Relaxed point defects in Ba3Sc2O5Cu2Se2 (I4/mmm)

Each is one defect in a periodic cell, named by the atoms that it adds and removes. Nearby atoms may have rearranged, and its site needn't be the most stable one. Unless it was free, the lattice is the bulk crystal's, which may come from another functional.

Ba in place of one O atom (Ba28Cu18O44Sc18Se18, charge +3, atomic moments summing to 0.5 μB), loosely relaxed in r2SCAN:
126
Lattice="12.5265 0 0 0 12.5265 0 6.2632 6.2632 13.9269" pbc="T T T"
Ba 6.261 6.279 0.004
O 12.526 8.351 0.02
Ba 6.261 10.428 0.002
O 12.526 4.468 0.148
O 12.525 12.242 0.148
Ba 12.527 2.092 1.163
Sc 4.17 4.179 1.938
Sc 8.36 4.178 1.935
Sc 8.357 8.353 1.947
Sc 4.172 12.528 1.935
Sc 8.36 12.527 1.931
Sc 4.17 8.353 1.952
Sc 12.528 8.356 2.001
O 4.189 2.089 2.165
O 8.34 2.089 2.161
O 6.265 4.176 2.206
Sc 12.53 4.628 2.207
O 4.146 6.242 2.234
O 8.382 6.242 2.229
O 2.111 8.354 2.239
O 6.264 8.352 2.244
O 10.416 8.353 2.236
O 4.148 10.465 2.231
O 8.38 10.464 2.227
Sc 12.531 12.083 2.208
O 6.266 12.528 2.205
O 1.982 4.059 2.266
O 10.55 4.055 2.261
O 1.985 12.644 2.262
O 10.547 12.645 2.261
O 12.528 6.454 2.632
O 12.529 10.257 2.63
Ba 6.264 2.087 3.941
Ba 6.264 6.263 3.957
Ba 6.264 10.443 3.954
Ba 2.211 2.084 4.131
Ba 10.312 2.084 4.128
Ba 2.19 6.336 4.109
Ba 10.336 6.337 4.1
Ba 2.192 10.368 4.104
Ba 10.337 10.366 4.099
Se 12.528 4.182 5.503
Se 12.533 12.509 5.509
Se 4.213 4.188 5.583
Se 8.316 4.189 5.572
Se 4.227 8.35 5.623
Se 8.3 8.353 5.622
Se 4.212 12.51 5.597
Se 8.322 12.51 5.581
Se 12.533 8.348 5.701
Cu 10.434 4.199 6.941
Cu 10.452 12.486 6.944
Cu 12.522 14.612 6.928
Cu 6.277 4.175 6.976
Cu 14.605 4.192 6.955
Cu 12.509 6.186 6.958
Cu 4.219 6.253 7.003
Cu 8.319 6.25 6.999
Cu 10.386 8.342 7.006
Cu 6.268 8.36 7.014
Cu 14.677 8.363 7.026
Cu 4.221 10.434 7.015
Cu 8.322 10.453 7.012
Cu 12.514 10.501 6.966
Cu 6.28 12.509 6.979
Cu 14.599 12.492 6.965
Cu 4.268 14.615 6.972
Cu 8.282 14.611 6.962
Se 10.412 14.612 8.287
Se 14.644 14.61 8.294
Se 10.411 6.241 8.387
Se 14.634 6.241 8.379
Se 6.265 6.269 8.41
Se 6.27 10.427 8.421
Se 10.416 10.449 8.391
Se 14.639 10.453 8.393
Se 6.27 14.612 8.393
Ba 12.522 8.35 9.848
Ba 12.523 12.58 9.85
Ba 12.524 16.65 9.847
Ba 8.335 8.349 9.919
Ba 16.715 8.348 9.918
Ba 8.321 12.536 9.932
Ba 16.731 12.536 9.928
Ba 8.318 16.693 9.933
Ba 16.73 16.692 9.929
O 12.523 6.214 11.548
O 10.496 8.353 11.606
O 14.545 8.353 11.601
O 12.522 10.492 11.552
O 10.426 12.549 11.621
O 14.62 12.548 11.616
O 12.522 14.618 11.611
O 10.425 16.684 11.621
O 14.621 16.684 11.616
O 8.349 6.288 11.689
O 16.695 6.288 11.686
O 8.35 10.416 11.689
O 16.696 10.415 11.689
O 6.26 12.527 11.688
O 8.352 14.616 11.703
O 16.695 14.614 11.7
O 6.259 16.701 11.691
Sc 10.497 6.187 11.83
Sc 14.548 6.186 11.827
Sc 10.496 10.52 11.832
Sc 14.548 10.52 11.829
Sc 10.46 14.617 11.905
Sc 14.586 14.616 11.9
Sc 6.26 14.613 11.96
Sc 6.259 6.226 12.077
Sc 6.259 10.476 12.076
O 6.26 8.35 12.161
Ba 8.857 8.351 13.534
Ba 16.185 8.351 13.523
Ba 8.42 12.576 13.834
Ba 16.63 12.575 13.831
Ba 8.419 16.657 13.833
Ba 16.631 16.655 13.831
O 10.492 6.235 13.856
O 14.559 6.233 13.852
Ba 12.527 8.353 13.911
O 10.49 10.471 13.858
O 14.559 10.472 13.855
O 10.469 14.617 13.896
O 14.58 14.615 13.891

Ba in place of one O atom (Ba28Cu18O44Sc18Se18, charge -1, atomic moments summing to 0.6 μB), loosely relaxed in r2SCAN:
126
Lattice="12.5265 0 0 0 12.5265 0 6.2632 6.2632 13.9269" pbc="T T T"
Ba 2.11 2.071 0
Ba 9.866 3.109 0.018
O 4.27 4.178 0.001
O 12.453 4.256 0.004
O 7.867 4.484 -0.001
Ba 10.364 10.148 0.002
Ba 2.11 10.43 -0.001
O 8.516 12.422 0.001
O 4.134 12.491 0.001
Sc 12.517 4.15 1.995
Sc 4.169 4.179 1.987
Sc 8.307 8.339 1.998
Sc 12.58 8.322 2.008
Sc 4.172 8.355 1.978
Sc 4.207 12.504 1.993
Sc 8.42 12.539 1.983
Sc 8.169 4.305 2.064
O 12.605 2.036 2.242
O 4.196 2.075 2.223
O 8.298 2.147 2.195
O 2.09 4.172 2.22
O 4.165 6.267 2.243
O 10.443 8.319 2.161
O 8.353 10.412 2.248
O 6.303 12.515 2.204
O 10.415 4.265 2.311
O 12.554 6.253 2.282
O 2.115 8.326 2.286
O 6.247 8.351 2.272
O 4.21 10.422 2.277
O 8.303 6.312 2.4
O 12.589 10.34 2.434
O 10.472 12.425 2.426
Sc 12.69 12.381 2.384
O 2.193 12.466 2.443
O 6.188 4.197 2.452
Ba 10.421 2.107 3.884
Ba 2.145 2.097 4
Ba 6.268 2.06 3.994
Ba 2.101 6.247 3.989
Ba 10.444 6.268 3.997
Ba 6.282 10.439 3.978
Ba 10.425 10.358 4.011
Ba 6.211 6.303 4.063
Ba 2.189 10.349 4.086
Se 12.534 4.14 5.527
Se 8.386 12.526 5.519
Se 12.555 12.491 5.518
Se 4.164 4.167 5.578
Se 8.34 4.179 5.58
Se 4.197 8.327 5.645
Se 12.557 8.31 5.58
Se 8.356 8.354 5.606
Se 4.213 12.498 5.611
Cu 10.46 4.166 6.915
Cu 10.484 12.489 6.895
Cu 8.374 14.578 6.92
Cu 12.523 14.564 6.918
Cu 6.236 4.195 6.98
Cu 14.6 4.188 6.955
Cu 4.216 6.218 7.019
Cu 12.585 6.207 6.961
Cu 8.353 6.267 6.985
Cu 6.3 8.341 7.025
Cu 10.485 8.309 6.973
Cu 14.62 8.332 7.006
Cu 4.205 10.405 7.006
Cu 12.513 10.416 6.956
Cu 8.291 10.488 6.961
Cu 6.352 12.45 6.971
Cu 14.606 12.508 6.954
Cu 4.182 14.61 6.955
Se 10.479 6.24 8.336
Se 10.421 10.421 8.316
Se 6.281 14.574 8.316
Se 10.458 14.589 8.3
Se 14.6 14.607 8.327
Se 6.287 6.249 8.419
Se 14.635 6.247 8.384
Se 6.268 10.41 8.419
Se 14.601 10.43 8.37
Ba 8.442 16.613 9.84
Ba 12.539 8.323 9.937
Ba 8.398 8.353 9.932
Ba 8.364 12.503 9.934
Ba 16.712 12.529 9.922
Ba 12.473 12.553 9.863
Ba 16.689 16.623 9.91
Ba 12.551 16.699 9.946
Ba 16.692 8.365 10.045
Sc 6.422 6.101 11.538
O 8.458 6.2 11.509
O 16.731 6.158 11.498
O 12.451 10.459 11.481
O 14.567 12.572 11.527
O 6.327 16.583 11.456
O 16.678 10.523 11.624
O 6.289 12.511 11.647
O 8.379 14.584 11.637
O 10.476 16.684 11.648
O 12.567 6.254 11.723
O 6.343 8.288 11.696
O 10.456 8.337 11.705
O 14.57 8.406 11.738
O 8.352 10.43 11.709
O 10.429 12.525 11.683
O 12.509 14.608 11.65
O 14.614 16.675 11.682
O 16.704 14.579 11.761
Sc 10.473 6.236 11.935
Sc 14.682 6.272 11.945
Sc 6.255 10.404 11.937
Sc 10.432 10.437 11.943
Sc 14.442 10.564 11.856
Sc 6.319 14.581 11.912
Sc 10.434 14.62 11.944
Sc 14.57 14.601 11.919
Ba 17.557 6.971 13.919
Ba 12.474 8.337 13.923
Ba 8.344 12.488 13.924
Ba 12.404 12.633 13.918
Ba 16.763 12.691 13.92
O 14.566 14.55 13.922
O 6.317 14.609 13.924
O 10.431 14.626 13.925
Ba 12.555 16.732 13.923

Ba in place of one Se atom (Ba28Cu18O45Sc18Se17, charge +2), relaxed in r2SCAN:
126
Lattice="12.5265 0 0 0 12.5265 0 6.2632 6.2632 13.9269" pbc="T T T"
O 0.025 0.023 0.015
O 8.358 0.024 0.026
Ba 10.424 2.087 0.017
O 12.48 4.134 0.005
Ba 10.434 6.278 0.039
O 8.339 8.342 0
O 0.026 8.359 0.026
Ba 2.088 10.425 0.017
Ba 6.276 10.436 0.039
Ba 10.424 10.425 0.005
O 4.135 12.48 0.006
Sc 4.226 4.225 1.851
Sc 8.355 4.182 1.963
Sc 12.501 4.179 1.974
Sc 8.342 8.343 1.974
Sc 12.524 8.343 1.994
Sc 4.184 8.354 1.964
Sc 4.178 12.502 1.975
Sc 8.343 12.523 1.994
Sc 12.524 12.523 1.968
O 4.214 2.115 2.093
O 2.115 4.212 2.093
O 6.272 4.19 2.204
O 4.192 6.271 2.205
O 8.358 6.261 2.24
O 12.522 6.254 2.243
O 10.438 8.328 2.232
O 6.261 8.356 2.243
O 8.329 10.438 2.233
O 6.253 12.521 2.244
O 8.357 2.089 2.265
O 10.435 4.167 2.26
O 2.091 8.355 2.266
O 4.168 10.435 2.262
O 12.527 10.444 2.293
O 10.444 12.526 2.291
O 12.525 2.072 2.353
O 2.072 12.523 2.356
Ba 2.249 2.244 3.673
Ba 6.265 2.124 3.903
Ba 2.123 6.264 3.904
Ba 6.254 6.25 3.924
Ba 10.401 10.403 3.93
Ba 10.364 2.07 3.968
Ba 10.431 6.261 3.975
Ba 2.071 10.364 3.971
Ba 6.262 10.432 3.978
Se 12.704 4.157 5.231
Se 4.156 12.705 5.239
Se 8.233 4.182 5.434
Se 4.182 8.228 5.433
Se 8.344 8.343 5.548
Se 4.152 4.149 5.604
Se 12.526 8.254 5.634
Se 8.255 12.529 5.632
Ba 13.332 13.294 6.301
Cu 12.113 10.448 6.706
Cu 10.451 12.125 6.713
Cu 14.667 8.255 6.929
Cu 8.256 14.668 6.93
Cu 14.527 4.123 7.014
Cu 6.228 4.165 6.954
Cu 12.526 6.002 6.98
Cu 4.162 6.219 6.959
Cu 8.25 6.323 6.964
Cu 6.327 8.25 6.964
Cu 10.393 8.397 6.98
Cu 8.399 10.394 6.98
Cu 6.024 12.547 6.994
Cu 4.125 14.53 7.018
Cu 11.97 3.408 7.202
Cu 9.775 4.303 7.157
Cu 4.304 9.764 7.157
Cu 3.447 11.969 7.222
Se 14.545 10.456 8.209
Se 10.452 14.541 8.214
Se 10.453 6.248 8.325
Se 6.246 10.456 8.321
Se 6.237 6.238 8.373
Se 14.617 6.245 8.36
Se 6.246 14.624 8.365
Se 10.339 10.339 8.552
Se 14.717 14.722 8.565
Ba 12.53 8.323 9.939
Ba 8.324 12.53 9.943
Ba 8.308 8.31 9.966
Ba 16.689 8.321 10.021
Ba 12.516 12.516 9.987
Ba 8.323 16.691 10.021
Ba 16.728 16.732 10.011
Ba 16.734 12.546 10.104
Ba 12.541 16.735 10.097
O 12.538 10.433 11.6
O 10.433 12.538 11.601
O 8.344 6.258 11.679
O 12.522 6.278 11.713
O 16.703 6.269 11.719
O 6.256 8.345 11.68
O 10.427 8.331 11.68
O 14.606 8.351 11.66
O 8.33 10.427 11.682
O 16.693 10.426 11.662
O 6.276 12.522 11.716
O 14.604 12.524 11.679
O 8.35 14.609 11.662
O 12.524 14.606 11.678
O 16.715 14.624 11.739
O 6.268 16.704 11.718
O 10.425 16.694 11.664
O 14.621 16.716 11.737
Sc 10.436 10.436 11.852
Sc 14.61 10.433 11.949
Sc 10.433 14.611 11.949
Sc 6.263 6.265 11.972
Sc 10.426 6.253 11.962
Sc 14.616 6.273 11.986
Sc 6.252 10.426 11.962
Sc 6.273 14.618 11.986
Sc 14.62 14.621 11.95
Ba 8.38 8.378 13.821
O 10.492 10.492 13.826
Ba 12.511 8.346 13.892
O 14.617 10.43 13.916
Ba 8.346 12.511 13.891
Ba 12.546 12.544 13.888
O 10.432 14.616 13.917

Ba in place of one Se atom (Ba28Cu18O45Sc18Se17, charge +4), relaxed in r2SCAN:
126
Lattice="12.5265 0 0 0 12.5265 0 6.2632 6.2632 13.9269" pbc="T T T"
Ba 6.263 2.068 0.012
O 12.526 4.109 0.008
Ba 2.068 6.263 0.012
Ba 6.262 6.261 0.02
Ba 10.458 6.262 0.009
O 12.527 8.418 0.007
Ba 6.262 10.458 0.008
O 4.11 12.526 0.008
O 8.418 12.526 0.007
Sc 4.189 4.188 1.94
Sc 8.337 4.188 1.938
Sc 4.189 8.336 1.938
Sc 8.337 8.337 1.934
Sc 12.527 12.526 1.947
Sc 12.527 4.171 1.982
Sc 12.527 8.358 1.981
Sc 4.171 12.526 1.982
Sc 8.358 12.526 1.981
O 4.173 2.096 2.225
O 8.356 2.096 2.223
O 2.096 4.171 2.225
O 6.263 4.188 2.216
O 10.43 4.171 2.22
O 4.189 6.263 2.216
O 8.338 6.263 2.212
O 12.528 6.264 2.205
O 6.264 8.337 2.212
O 2.097 8.355 2.224
O 10.429 8.355 2.218
O 4.173 10.43 2.222
O 8.356 10.429 2.218
O 6.265 12.527 2.205
O 12.528 2.065 2.378
O 12.528 10.463 2.378
O 2.065 12.527 2.378
O 10.463 12.526 2.378
Ba 6.264 2.139 3.904
Ba 2.17 2.168 3.895
Ba 10.361 2.17 3.89
Ba 2.139 6.264 3.904
Ba 10.387 6.265 3.897
Ba 2.17 10.361 3.89
Ba 6.266 10.386 3.897
Ba 10.359 10.357 3.888
Ba 6.265 6.264 3.955
Se 12.52 4.278 5.362
Se 12.523 8.261 5.352
Se 4.28 12.521 5.364
Se 8.264 12.523 5.351
Se 8.337 4.193 5.544
Se 4.193 8.337 5.543
Se 8.337 8.337 5.549
Se 4.192 4.192 5.552
Ba 12.514 12.518 6.41
Cu 10.371 4.337 6.898
Cu 14.663 4.331 6.902
Cu 12.508 6.289 6.95
Cu 10.377 8.202 6.922
Cu 14.669 8.232 6.911
Cu 4.335 10.371 6.899
Cu 8.202 10.376 6.922
Cu 6.294 12.508 6.949
Cu 4.331 14.663 6.902
Cu 8.23 14.668 6.912
Cu 6.28 4.184 6.967
Cu 4.184 6.28 6.967
Cu 8.365 6.275 6.978
Cu 6.275 8.365 6.978
Cu 12.51 9.611 7.203
Cu 9.61 12.51 7.205
Cu 15.424 12.515 7.19
Cu 12.514 15.427 7.19
Se 10.482 10.482 8.21
Se 14.56 10.485 8.194
Se 10.485 14.561 8.195
Se 14.561 14.562 8.18
Se 6.267 6.267 8.351
Se 10.465 6.26 8.388
Se 14.584 6.271 8.364
Se 6.26 10.465 8.388
Se 6.27 14.584 8.364
Ba 8.346 8.346 9.946
Ba 16.703 8.346 9.942
Ba 8.345 16.703 9.941
Ba 16.704 16.704 9.933
Ba 12.527 8.311 10.063
Ba 8.311 12.527 10.063
Ba 12.526 12.526 10.086
Ba 16.739 12.528 10.055
Ba 12.528 16.739 10.055
O 8.346 6.261 11.641
O 16.704 6.262 11.637
O 6.261 8.346 11.641
O 12.525 10.435 11.65
O 14.617 12.526 11.647
O 12.526 14.618 11.647
O 6.261 16.704 11.637
O 12.526 6.262 11.731
O 10.428 8.349 11.66
O 14.622 8.349 11.659
O 8.349 10.429 11.66
O 16.701 10.429 11.655
O 6.26 12.525 11.731
O 10.434 12.525 11.65
O 8.349 14.623 11.659
O 16.702 14.624 11.655
O 10.428 16.701 11.655
O 14.624 16.702 11.655
Sc 6.261 6.261 11.921
Sc 10.433 10.433 11.949
Sc 14.618 10.434 11.948
Sc 10.434 14.617 11.948
Sc 14.618 14.618 11.947
Sc 10.41 6.262 11.961
Sc 14.64 6.262 11.961
Sc 6.262 10.41 11.961
Sc 6.262 14.64 11.96
O 6.262 6.262 13.913
Ba 8.361 8.36 13.886
Ba 16.691 8.361 13.884
O 10.439 10.438 13.904
O 14.612 10.438 13.903
O 10.438 14.612 13.903
O 14.612 14.612 13.9
Ba 8.362 16.69 13.884
Ba 16.691 16.691 13.881

Ba in place of one Se atom (Ba28Cu18O45Sc18Se17, charge -2), loosely relaxed in r2SCAN:
126
Lattice="12.5265 0 0 0 12.5265 0 6.2632 6.2632 13.9269" pbc="T T T"
O 4.161 0.019 0.011
O 0.017 4.198 0.01
O 12.511 8.368 0.015
O 8.318 12.515 0
Sc 4.188 4.206 1.946
Sc 8.285 4.245 1.89
Sc 8.321 8.344 1.945
Sc 12.513 12.541 1.884
Sc 12.533 4.181 1.981
Sc 4.192 8.337 1.952
Sc 12.524 8.337 1.983
Sc 4.19 12.532 1.978
Sc 8.339 12.523 1.97
O 8.281 2.131 2.14
O 10.399 4.243 2.145
O 4.201 2.108 2.242
O 12.495 2.097 2.224
O 2.098 4.182 2.247
O 2.089 8.322 2.215
O 10.421 8.326 2.238
O 4.206 10.44 2.211
O 8.333 10.434 2.235
O 10.422 12.557 2.201
O 6.247 4.21 2.259
O 4.173 6.271 2.265
O 8.319 6.283 2.259
O 12.525 6.266 2.281
O 6.258 8.357 2.266
O 12.514 10.45 2.315
O 2.081 12.545 2.314
O 6.258 12.533 2.283
Ba 10.202 2.317 3.818
Ba 2.162 10.37 3.912
Ba 2.238 2.128 3.974
Ba 6.263 2.096 4
Ba 2.067 6.254 4.016
Ba 6.25 6.285 3.983
Ba 10.431 6.263 3.996
Ba 10.401 10.308 3.957
Ba 6.268 10.471 4.018
Ba 12.297 12.794 4.833
Se 12.499 3.912 5.515
Se 8.595 12.565 5.524
Se 4.168 4.194 5.604
Se 8.317 4.216 5.641
Se 4.175 8.356 5.611
Se 8.348 8.376 5.606
Se 12.492 8.127 5.688
Se 4.345 12.573 5.696
Cu 12.699 10.47 6.548
Cu 14.454 12.173 6.686
Cu 12.507 5.944 6.919
Cu 14.567 8.7 6.932
Cu 3.896 10.481 6.943
Cu 6.547 12.546 6.908
Cu 10.483 4.11 7.002
Cu 14.527 4.127 7.01
Cu 6.225 4.211 7.017
Cu 4.174 6.279 6.991
Cu 8.337 6.321 7.014
Cu 6.274 8.362 6.998
Cu 10.429 8.535 7.022
Cu 8.434 10.545 7.013
Cu 8.437 14.576 7.015
Cu 4.031 14.651 7.027
Cu 11.007 12.138 7.242
Cu 12.786 13.961 7.32
Se 14.605 6.284 8.333
Se 6.25 10.458 8.331
Se 6.255 6.279 8.409
Se 10.425 6.258 8.36
Se 6.277 14.635 8.36
Se 10.398 14.673 8.547
Se 14.681 14.746 8.627
Se 10.304 10.356 8.689
Se 14.645 10.423 8.702
Ba 12.518 8.325 9.916
Ba 16.707 8.349 9.949
Ba 16.727 12.544 9.916
Ba 8.341 16.716 9.943
Ba 8.307 8.33 9.972
Ba 8.336 12.547 9.961
Ba 12.527 12.51 9.965
Ba 12.515 16.717 9.952
Ba 16.718 16.742 9.959
O 8.348 6.261 11.692
O 12.516 6.272 11.686
O 16.697 6.273 11.702
O 10.42 8.34 11.715
O 14.618 8.343 11.716
O 6.25 8.357 11.704
O 8.327 10.438 11.742
O 12.513 10.422 11.695
O 16.714 10.441 11.726
O 6.256 12.539 11.694
O 10.424 12.531 11.705
O 14.629 12.542 11.685
O 8.338 14.632 11.741
O 12.524 14.626 11.699
O 16.713 14.634 11.709
O 6.263 16.705 11.692
O 10.426 16.716 11.746
O 14.618 16.724 11.735
Sc 6.262 6.263 11.913
Sc 14.601 6.267 11.948
Sc 10.422 10.431 11.892
Sc 14.613 10.445 11.86
Sc 10.434 14.624 11.902
Sc 14.622 14.63 11.893
Sc 10.433 6.272 11.952
Sc 6.261 10.453 11.956
Sc 6.257 14.622 11.955
Ba 12.511 12.542 13.812
O 6.291 6.239 13.874
Ba 8.364 8.384 13.888
Ba 12.528 8.375 13.879
Ba 16.671 8.38 13.864
O 10.437 10.454 13.905
O 14.563 10.496 13.865
Ba 8.363 12.531 13.899
Ba 16.683 12.525 13.885
O 10.454 14.599 13.908
O 14.6 14.613 13.903
Ba 8.373 16.683 13.869
Ba 12.52 16.692 13.897
Ba 16.668 16.693 13.89

Ba in place of one Se atom (Ba28Cu18O45Sc18Se17, charge -4), relaxed in r2SCAN:
126
Lattice="12.5265 0 0 0 12.5265 0 6.2632 6.2632 13.9269" pbc="T T T"
Ba 2.097 2.093 0.016
Ba 10.426 2.097 0.016
Ba 2.096 10.428 0.018
Ba 10.431 10.427 0.016
Sc 12.524 12.527 1.847
Sc 8.334 4.191 1.949
Sc 4.188 4.189 1.955
Sc 12.525 4.185 1.966
Sc 4.189 8.336 1.953
Sc 8.337 8.338 1.955
Sc 12.527 8.341 1.97
Sc 4.183 12.526 1.968
Sc 8.339 12.527 1.968
O 12.523 2.11 2.081
O 12.527 10.416 2.082
O 2.108 12.524 2.082
O 10.415 12.527 2.08
O 4.195 2.101 2.215
O 8.327 2.103 2.214
O 2.099 4.198 2.218
O 10.423 4.197 2.215
O 2.102 8.326 2.219
O 10.425 8.33 2.215
O 4.197 10.424 2.22
O 8.327 10.426 2.219
O 6.262 4.187 2.266
O 4.186 6.264 2.267
O 8.338 6.264 2.265
O 12.524 6.263 2.284
O 6.262 8.339 2.266
O 6.261 12.527 2.283
Ba 6.255 2.075 4.021
Ba 10.379 2.148 4.022
Ba 2.14 2.152 4.029
Ba 2.069 6.262 4.023
Ba 6.262 6.266 3.977
Ba 10.452 6.268 4.017
Ba 2.143 10.384 4.018
Ba 10.383 10.389 4.024
Ba 6.26 10.457 4.019
Ba 12.516 12.535 4.679
Se 4.172 4.185 5.608
Se 8.345 4.186 5.623
Se 12.514 4.187 5.587
Se 12.526 8.348 5.569
Se 4.169 8.359 5.622
Se 8.345 8.355 5.606
Se 4.174 12.532 5.573
Se 8.334 12.536 5.578
Cu 12.545 10.704 6.842
Cu 12.518 6.281 6.909
Cu 6.248 12.509 6.914
Cu 10.716 12.494 6.862
Cu 14.338 12.493 6.851
Cu 12.526 14.322 6.874
Cu 10.476 4.019 7.006
Cu 14.555 4.02 7.009
Cu 6.26 4.199 6.997
Cu 4.205 6.274 6.992
Cu 8.338 6.282 7.002
Cu 6.269 8.329 6.999
Cu 10.492 8.463 6.997
Cu 14.548 8.529 7.013
Cu 4.02 10.501 7.003
Cu 8.507 10.496 6.99
Cu 4.052 14.588 6.995
Cu 8.528 14.576 7.003
Se 14.622 6.266 8.337
Se 6.265 10.43 8.348
Se 6.276 14.616 8.342
Se 6.267 6.263 8.431
Se 10.436 6.257 8.356
Se 10.383 10.36 8.601
Se 14.678 10.381 8.636
Se 10.388 14.67 8.622
Se 14.689 14.668 8.602
Ba 12.529 12.522 9.825
Ba 12.528 8.336 9.941
Ba 8.34 12.52 9.934
Ba 16.72 12.528 9.939
Ba 12.534 16.716 9.935
Ba 8.34 8.338 9.962
Ba 16.714 8.338 9.97
Ba 8.341 16.711 9.971
Ba 16.716 16.713 9.959
O 12.527 6.262 11.638
O 6.266 12.526 11.638
O 8.361 6.261 11.684
O 16.692 6.263 11.686
O 10.442 8.339 11.721
O 14.614 8.339 11.718
O 6.262 8.359 11.686
O 8.34 10.439 11.715
O 12.525 10.437 11.674
O 16.714 10.442 11.721
O 10.436 12.524 11.671
O 14.617 12.527 11.672
O 8.342 14.611 11.712
O 12.528 14.616 11.671
O 16.714 14.611 11.722
O 6.263 16.69 11.684
O 10.443 16.711 11.717
O 14.614 16.712 11.715
Sc 6.263 6.261 11.891
Sc 10.45 6.262 11.943
Sc 14.606 6.262 11.946
Sc 6.265 10.447 11.945
Sc 10.437 10.435 11.891
Sc 14.616 10.439 11.886
Sc 6.265 14.603 11.946
Sc 10.439 14.615 11.887
Sc 14.618 14.616 11.891
O 6.263 6.261 13.833
Ba 12.526 12.526 13.814
O 14.53 6.259 13.919
Ba 12.526 8.366 13.911
O 6.267 10.521 13.917
O 10.461 10.465 13.903
O 14.586 10.466 13.9
Ba 8.367 12.526 13.911
Ba 16.686 12.526 13.912
O 6.269 14.538 13.919
O 10.463 14.588 13.902
O 14.587 14.59 13.904
Ba 12.525 16.684 13.913
O 10.513 18.783 13.917

Ba in place of one Se atom (Ba28Cu18O45Sc18Se17, charge +3, atomic moments summing to 0.3 μB), loosely relaxed in r2SCAN:
126
Lattice="12.5265 0 0 0 12.5265 0 6.2632 6.2632 13.9269" pbc="T T T"
Ba 6.262 2.071 0.008
Ba 2.072 6.261 0.008
Ba 6.261 6.261 0.038
Ba 10.451 6.26 0.006
Ba 6.26 10.45 0.007
Sc 4.177 4.176 1.954
Sc 8.346 4.175 1.953
Sc 12.525 4.176 1.96
Sc 4.176 8.346 1.954
Sc 8.347 8.346 1.952
Sc 12.524 8.347 1.96
Sc 4.177 12.524 1.959
Sc 8.347 12.523 1.96
Sc 12.525 12.525 1.976
O 4.174 2.089 2.23
O 8.35 2.089 2.228
O 12.528 2.092 2.245
O 2.09 4.172 2.23
O 6.262 4.184 2.225
O 10.434 4.173 2.226
O 4.185 6.261 2.224
O 8.34 6.261 2.223
O 12.527 6.261 2.217
O 2.09 8.349 2.229
O 6.262 8.338 2.223
O 10.433 8.349 2.226
O 4.174 10.433 2.227
O 8.35 10.432 2.227
O 12.527 10.431 2.243
O 2.093 12.526 2.245
O 6.262 12.525 2.217
O 10.432 12.525 2.243
Ba 2.12 2.119 3.885
Ba 6.263 2.129 3.909
Ba 10.407 2.121 3.879
Ba 2.13 6.263 3.909
Ba 10.397 6.263 3.905
Ba 2.121 10.407 3.88
Ba 6.263 10.397 3.905
Ba 10.406 10.405 3.877
Ba 6.262 6.262 3.961
Se 12.526 4.265 5.373
Se 12.524 8.284 5.361
Se 4.266 12.526 5.376
Se 8.286 12.523 5.359
Se 4.18 4.179 5.54
Se 8.347 4.182 5.535
Se 4.182 8.347 5.535
Se 8.347 8.347 5.533
Ba 12.531 12.535 6.526
Cu 10.369 4.318 6.92
Cu 14.668 4.312 6.918
Cu 12.513 6.29 6.946
Cu 10.376 8.22 6.92
Cu 14.672 8.247 6.912
Cu 4.311 10.368 6.924
Cu 8.219 10.376 6.921
Cu 6.296 12.511 6.948
Cu 4.313 14.668 6.918
Cu 8.245 14.672 6.913
Cu 6.278 4.185 6.957
Cu 4.186 6.277 6.957
Cu 8.377 6.278 6.964
Cu 6.277 8.377 6.963
Cu 12.512 9.613 7.227
Cu 9.61 12.514 7.228
Cu 15.462 12.52 7.235
Cu 12.517 15.466 7.235
Se 10.472 10.473 8.241
Se 14.568 10.474 8.235
Se 10.472 14.572 8.235
Se 14.574 14.576 8.231
Se 6.271 6.271 8.331
Se 10.467 6.264 8.378
Se 14.59 6.272 8.355
Se 6.262 10.465 8.377
Se 6.272 14.589 8.356
Ba 8.347 8.346 9.949
Ba 16.703 8.346 9.946
Ba 8.347 16.703 9.946
Ba 16.704 16.705 9.941
Ba 12.526 8.317 10.057
Ba 8.318 12.526 10.058
Ba 12.525 12.526 10.098
Ba 16.737 12.527 10.057
Ba 12.527 16.737 10.057
O 8.346 6.261 11.639
O 16.701 6.261 11.636
O 6.26 8.346 11.639
O 16.699 10.429 11.649
O 16.7 14.622 11.649
O 6.261 16.701 11.636
O 10.428 16.699 11.65
O 14.621 16.699 11.65
O 12.524 6.261 11.696
O 10.428 8.349 11.652
O 14.62 8.349 11.651
O 8.349 10.429 11.652
O 12.524 10.431 11.664
O 6.26 12.524 11.695
O 10.43 12.524 11.665
O 14.62 12.524 11.663
O 8.349 14.621 11.651
O 12.524 14.621 11.664
Sc 6.261 6.26 11.93
Sc 10.413 6.261 11.948
Sc 14.634 6.261 11.948
Sc 6.262 10.413 11.949
Sc 6.262 14.634 11.948
Sc 10.427 10.427 11.961
Sc 14.621 10.427 11.96
Sc 10.427 14.621 11.96
Sc 14.621 14.621 11.96
O 6.261 6.26 13.907
O 10.419 6.26 13.913
O 14.63 6.26 13.913
Ba 8.338 8.337 13.92
Ba 16.71 8.337 13.918
O 6.262 10.418 13.913
O 10.433 10.432 13.915
O 14.616 10.431 13.914
O 6.261 14.629 13.913
O 10.432 14.616 13.914
O 14.617 14.616 13.913
Ba 8.338 16.71 13.918
Ba 16.711 16.71 13.916
